Relaxed structures: Fm-3m YP(100) on Pm-3m CuAu3(100)

1 cell of YP(100) on 1 of CuAu3(100), with [01-1] along [010]; the film is strained by −0.3% and −0.3% in the plane and +0.3% along its normal. The learned potential PET-MAD placed the film on the substrate, for up to three pairs of terminations. DFT then relaxed up to 6 Å on each side of the interface, with the rest of the substrate held and the rest of the film rigid, and the same atoms of each slab alone.

The interface (9 Au, 3 Cu, 5 P and 5 Y atoms), relaxed in r2SCAN+rVV10:
22
Lattice="3.9988 0 0 0 3.9988 0 0 0 38.4" pbc="T T F"
Au 0.001 1.996 7.461
Au 2 3.995 7.46
Cu 0 0.001 9.4
Au 1.999 1.998 9.441
Au 0.001 1.999 11.431
Au 2 3.998 11.43
Cu 0.037 0 13.442
Au 2.02 1.994 13.44
Au 0.049 1.999 15.402
Au 2.076 3.991 15.479
Cu 0.118 0.014 17.332
Au 2.101 1.987 17.511
P 0.383 1.923 19.476
Y 2.376 3.933 19.773
Y 0.414 1.92 22.505
P 2.411 3.918 22.493
P 0.413 1.918 25.321
Y 2.413 3.917 25.321
P 2.409 3.919 28.14
Y 0.413 1.919 28.166
Y 2.412 3.921 30.896
P 0.413 1.921 31.015

The strained slab of Fm-3m YP(100) alone (5 P and 5 Y atoms), relaxed in r2SCAN+rVV10:
10
Lattice="3.9988 0 0 0 3.9988 0 0 0 25.6" pbc="T T F"
P 0.42 1.897 7.105
Y 2.419 3.898 7.224
Y 0.419 1.895 9.953
P 2.417 3.895 9.98
P 0.422 1.895 12.801
Y 2.422 3.894 12.801
Y 0.422 1.896 15.647
P 2.418 3.896 15.621
Y 2.421 3.898 18.376
P 0.422 1.898 18.495

The interface (9 Au, 3 Cu, 5 P and 5 Y atoms), relaxed in r2SCAN+rVV10:
22
Lattice="3.9988 0 0 0 3.9988 0 0 0 38.4" pbc="T T F"
Au 2.002 1.996 7.245
Cu 0.001 0.002 7.474
Au 1.999 0.001 9.304
Au 3.997 2 9.303
Cu 3.994 0.002 11.304
Au 2 2 11.323
Au 2.001 0.004 13.311
Au 0.002 2.018 13.32
Cu 0.007 0.062 15.295
Au 2.004 2.024 15.307
Au 2.012 0.046 17.176
Au 0.012 2.075 17.489
P 0.014 3.14 19.801
Y 2.014 1.172 19.909
P 2.015 1.109 22.678
Y 0.016 3.108 22.691
Y 2.015 1.107 25.514
P 0.016 3.106 25.514
P 2.012 1.109 28.333
Y 0.015 3.108 28.359
Y 2.015 1.111 31.089
P 0.016 3.11 31.208
